Relaxed structures: F-43m SiC(110) on P-3m1 CaMg2N2(0001)

4 cells of SiC(110) on 5 of CaMg2N2(0001), with [1-10] along [1-100]; the film is strained by +1.2% and −0.8% in the plane and −0.2% along its normal. The learned potential PET-MAD placed the film on the substrate, for up to three pairs of terminations. DFT then relaxed up to 6 Å on each side of the interface, with the rest of the substrate held and the rest of the film rigid, and the same atoms of each slab alone.

The interface (48 C, 15 Ca, 30 Mg, 30 N and 48 Si atoms), relaxed in r2SCAN+rVV10:
171
Lattice="0 6.1023 0 -8.8079 -3.0511 0 0 0 50.4" pbc="T T F"
Mg -7.046 -2.032 7.461
Mg -5.285 1.019 7.461
Mg -1.761 1.019 7.461
Mg -3.523 4.07 7.461
Mg 0 4.07 7.461
N -5.284 -1.016 8.052
N -7.046 2.035 8.052
N -3.522 2.035 8.052
N 0.001 2.035 8.052
N -1.761 5.086 8.052
Ca -8.801 -3.047 9.654
Ca -7.04 0.004 9.654
Ca -3.517 0.004 9.654
Ca -5.278 3.055 9.654
Ca -1.755 3.055 9.654
N -7.045 -2.034 11.28
N -8.807 1.017 11.28
N -5.284 1.017 11.28
N -1.761 1.017 11.28
N -3.522 4.068 11.28
Mg -5.284 -1.017 11.825
Mg -7.046 2.034 11.825
Mg -3.522 2.034 11.825
Mg 0.001 2.034 11.825
Mg -1.761 5.085 11.825
Mg -7.046 -2.034 13.514
Mg -5.285 1.017 13.514
Mg -1.762 1.017 13.514
Mg -3.523 4.068 13.514
Mg 0 4.068 13.514
N -5.285 -1.017 14.072
N -7.046 2.034 14.072
N -3.523 2.034 14.072
N 0 2.034 14.072
N -1.762 5.085 14.072
Ca -7.046 0 15.689
Ca -3.523 0 15.689
Ca 0 0 15.689
Ca -5.285 3.051 15.689
Ca -1.762 3.051 15.689
N -7.046 -2.034 17.306
N -5.285 1.017 17.306
N -1.762 1.017 17.306
N -3.523 4.068 17.306
N 0 4.068 17.306
Mg -5.285 -1.017 17.864
Mg -7.046 2.034 17.864
Mg -3.523 2.034 17.864
Mg 0 2.034 17.864
Mg -1.762 5.085 17.864
Mg -7.035 -2.084 19.558
Mg -5.267 1.031 19.56
Mg -1.765 1.023 19.583
Mg -3.54 4.093 19.582
Mg -0.023 4.076 19.55
N -8.781 -1.006 20.098
N -5.313 -0.998 20.128
N -7.048 1.986 20.137
N -3.533 2.05 20.118
N -1.762 5.087 20.107
Ca -7.062 -0.113 21.583
Ca -0.015 0.089 21.737
Ca -1.885 3.056 21.739
Ca -3.468 0.047 21.818
Ca -5.261 3.104 21.827
N -7.071 -2.02 23.074
N -1.67 1.081 23.056
N -3.558 4.103 23.182
Mg -5.378 -1.073 24.029
Mg -8.746 -1.043 24.024
Mg -2.048 5.318 24.089
N -4.854 0.97 24.189
Mg -3.119 2.206 24.239
Mg -7.156 2.279 24.314
N -0.081 4.091 24.297
Si -5.232 0.887 25.935
Si -0.706 3.953 25.98
C -6.201 -0.69 26.1
C -1.775 2.411 26.063
C -6.237 2.398 26.2
C -1.8 5.425 26.174
Si -0.972 0.856 26.442
Si -5.361 3.897 26.476
C -4.028 0.873 27.525
Si -7.323 -0.651 27.584
Si -2.943 -0.649 27.608
C -8.42 0.856 27.57
Si -2.911 2.376 27.588
C -8.416 -2.183 27.658
Si -7.348 2.371 27.65
C -3.987 3.904 27.658
Si -5.122 0.868 29.113
Si -0.729 3.912 29.127
C -6.231 -0.659 29.154
Si -0.742 0.863 29.21
C -6.239 2.386 29.186
C -1.835 2.387 29.16
Si -5.14 3.911 29.213
C -1.839 5.44 29.168
C -8.424 -2.188 30.708
Si -7.325 -0.654 30.692
Si -2.924 -0.661 30.699
C -8.441 0.862 30.683
C -4.031 0.863 30.678
Si -7.33 2.379 30.707
Si -2.926 2.386 30.695
C -4.024 3.914 30.712
C -6.233 -0.663 32.233
Si -5.13 0.863 32.234
Si -0.726 0.863 32.234
C -6.233 2.388 32.233
C -1.829 2.388 32.233
Si -5.13 3.914 32.234
Si -0.726 3.914 32.234
C -1.829 5.439 32.233
C -8.435 -2.188 33.769
Si -7.332 -0.663 33.769
Si -2.928 -0.663 33.769
C -8.435 0.863 33.769
C -4.031 0.863 33.769
Si -7.332 2.388 33.769
Si -2.928 2.388 33.769
C -4.031 3.914 33.769
C -6.233 -0.663 35.304
Si -5.13 0.863 35.304
Si -0.726 0.863 35.304
C -6.233 2.388 35.304
C -1.829 2.388 35.304
Si -5.13 3.914 35.304
Si -0.726 3.914 35.304
C -1.829 5.439 35.304
C -8.435 -2.188 36.839
Si -7.332 -0.663 36.839
Si -2.928 -0.663 36.839
C -8.435 0.863 36.839
C -4.031 0.863 36.839
Si -7.332 2.388 36.839
Si -2.928 2.388 36.839
C -4.031 3.914 36.839
C -6.229 -0.664 38.369
Si -5.127 0.862 38.373
Si -0.723 0.862 38.373
C -6.229 2.387 38.369
C -1.825 2.387 38.369
Si -5.127 3.913 38.373
Si -0.723 3.913 38.373
C -1.825 5.438 38.369
C -8.439 -2.19 39.909
Si -7.334 -0.664 39.882
Si -2.93 -0.664 39.882
C -8.439 0.861 39.909
C -4.035 0.861 39.909
Si -7.334 2.387 39.882
Si -2.93 2.387 39.882
C -4.035 3.912 39.909
C -6.206 -0.664 41.45
C -6.206 2.387 41.45
C -1.802 2.387 41.45
C -1.802 5.438 41.45
Si -5.129 0.861 41.486
Si -0.725 0.861 41.486
Si -5.129 3.912 41.486
Si -0.725 3.912 41.486
Si -7.557 -0.663 42.706
Si -3.153 -0.663 42.706
Si -7.557 2.388 42.706
Si -3.153 2.388 42.706
C -8.395 -2.19 42.946
C -8.395 0.861 42.946
C -3.991 0.861 42.946
C -3.991 3.912 42.946

The strained slab of F-43m SiC(110) alone (48 C and 48 Si atoms), relaxed in r2SCAN+rVV10:
96
Lattice="0 6.1023 0 -8.8079 -3.0511 0 0 0 30.24" pbc="T T F"
C -6.219 -0.659 6.697
C -6.219 2.392 6.698
C -1.815 2.392 6.697
C -1.815 5.443 6.697
Si -5.357 0.867 6.924
Si -0.953 0.867 6.924
Si -5.357 3.918 6.924
Si -0.953 3.918 6.924
C -8.429 -2.184 8.197
Si -7.351 -0.658 8.157
Si -2.946 -0.658 8.158
C -8.429 0.868 8.198
C -4.025 0.867 8.198
Si -7.35 2.393 8.158
Si -2.947 2.393 8.158
C -4.025 3.919 8.198
C -6.266 -0.658 9.745
C -6.266 2.393 9.746
C -1.862 2.393 9.746
C -1.862 5.444 9.746
Si -5.161 0.867 9.761
Si -0.757 0.868 9.761
Si -5.161 3.919 9.761
Si -0.757 3.919 9.761
C -8.455 -2.183 11.283
Si -7.351 -0.658 11.278
Si -2.948 -0.658 11.279
C -8.455 0.867 11.283
C -4.051 0.868 11.283
Si -7.352 2.393 11.279
Si -2.947 2.393 11.278
C -4.051 3.918 11.283
C -6.257 -0.658 12.818
Si -5.153 0.868 12.818
Si -0.75 0.867 12.818
C -6.257 2.393 12.818
C -1.853 2.393 12.818
Si -5.153 3.919 12.818
Si -0.75 3.919 12.818
C -1.853 5.444 12.818
C -8.459 -2.184 14.353
Si -7.355 -0.658 14.353
Si -2.951 -0.658 14.353
C -8.459 0.867 14.353
C -4.055 0.867 14.353
Si -7.355 2.393 14.353
Si -2.951 2.393 14.353
C -4.055 3.918 14.353
C -6.257 -0.658 15.888
Si -5.153 0.868 15.888
Si -0.75 0.867 15.888
C -6.257 2.393 15.888
C -1.853 2.393 15.888
Si -5.153 3.919 15.888
Si -0.75 3.919 15.888
C -1.853 5.444 15.888
C -8.459 -2.184 17.423
Si -7.355 -0.658 17.423
Si -2.951 -0.658 17.423
C -8.459 0.867 17.423
C -4.055 0.867 17.423
Si -7.355 2.393 17.423
Si -2.951 2.393 17.423
C -4.055 3.918 17.423
C -6.253 -0.659 18.953
Si -5.15 0.866 18.957
Si -0.746 0.866 18.957
C -6.253 2.392 18.953
C -1.849 2.392 18.953
Si -5.15 3.917 18.957
Si -0.746 3.918 18.957
C -1.849 5.443 18.953
C -8.463 -2.185 20.493
Si -7.358 -0.66 20.466
Si -2.954 -0.66 20.466
C -8.463 0.866 20.493
C -4.059 0.866 20.493
Si -7.358 2.391 20.466
Si -2.954 2.391 20.466
C -4.059 3.917 20.493
C -6.23 -0.659 22.034
C -6.23 2.392 22.034
C -1.826 2.392 22.034
C -1.826 5.443 22.034
Si -5.153 0.865 22.07
Si -0.749 0.866 22.07
Si -5.153 3.917 22.07
Si -0.749 3.917 22.07
Si -7.581 -0.658 23.29
Si -3.177 -0.658 23.29
Si -7.581 2.393 23.29
Si -3.177 2.393 23.29
C -8.419 -2.185 23.53
C -8.419 0.866 23.53
C -4.015 0.866 23.53
C -4.015 3.917 23.53
